Relaxed surfaces of AgMg2InS4 (Pmn21)

Miller indices refer to the conventional cell with roughly a = 8.1 Å, b = 7.0 Å, c = 6.6 Å. A slab's termination, or an adsorbate's site, needn't be the most stable one. Unless it was free, the lattice is the bulk crystal's, which may come from another functional.

A (110) slab with H2O added as an adsorbate (Ag4H2In4Mg8OS16), relaxed in r2SCAN with the first 16 atoms held:
35
Lattice="6.6226 0 0 0 10.7617 0 0 0 24.133" pbc="T T F"
S 2.609 10.093 5.871
S 5.738 7.453 6.29
Ag 0.271 9.629 6.489
Mg 3.512 8.105 6.776
S 2.462 3.14 7.245
In 3.232 0.841 7.661
S 5.744 0.773 7.809
Mg 0.183 2.906 7.841
S 2.436 6.794 8.493
In 6.575 6.879 8.49
Mg 3.278 4.567 9.044
S 5.726 4.612 9.089
S 2.395 0.066 9.895
Mg 6.562 10.65 9.954
Ag 3.284 8.451 10.273
S 5.85 8.352 10.365
S 2.544 3.754 11.276
Ag 6.592 3.705 11.363
Mg 3.251 1.43 11.733
S 5.714 1.321 11.755
S 2.433 7.604 12.526
Mg 6.593 7.618 12.583
In 3.239 5.326 13.062
S 5.729 5.39 13.12
S 2.422 0.562 13.891
In 6.523 0.545 13.991
Mg 3.33 9.074 14.268
S 5.779 8.995 14.454
Mg 0.194 4.055 14.797
Ag 3.501 2.551 15.11
S 2.401 4.802 15.311
S 5.867 2.11 15.735
H 1.301 8.412 15.702
H 2.311 7.244 15.831
O 2.254 8.219 15.789

A (110) slab with H2O added as an adsorbate (Ag4H2In4Mg8OS16), relaxed in r2SCAN with the first 16 atoms held:
35
Lattice="6.6226 0 0 0 10.7617 0 0 0 24.133" pbc="T T F"
S 2.609 10.093 5.871
S 5.738 7.453 6.29
Ag 0.271 9.629 6.489
Mg 3.512 8.105 6.776
S 2.462 3.14 7.245
In 3.232 0.841 7.661
S 5.744 0.773 7.809
Mg 0.183 2.906 7.841
S 2.436 6.794 8.493
In 6.575 6.879 8.49
Mg 3.278 4.567 9.044
S 5.726 4.612 9.089
S 2.395 0.066 9.895
Mg 6.562 10.65 9.954
Ag 3.284 8.451 10.273
S 5.85 8.352 10.365
S 2.549 3.742 11.269
Ag 6.601 3.72 11.363
S 5.729 1.337 11.75
Mg 3.269 1.422 11.729
S 2.415 7.584 12.533
Mg 6.584 7.636 12.594
In 3.248 5.312 13.045
S 5.732 5.399 13.119
S 2.44 0.55 13.883
In 6.543 0.549 13.985
Mg 3.361 9.062 14.214
S 5.781 9.029 14.421
Mg 0.201 4.059 14.784
Ag 3.535 2.51 15.099
S 2.422 4.76 15.296
S 5.901 2.115 15.743
H 2.648 7.018 15.754
O 2.936 7.951 15.876
H 3.619 7.925 16.554
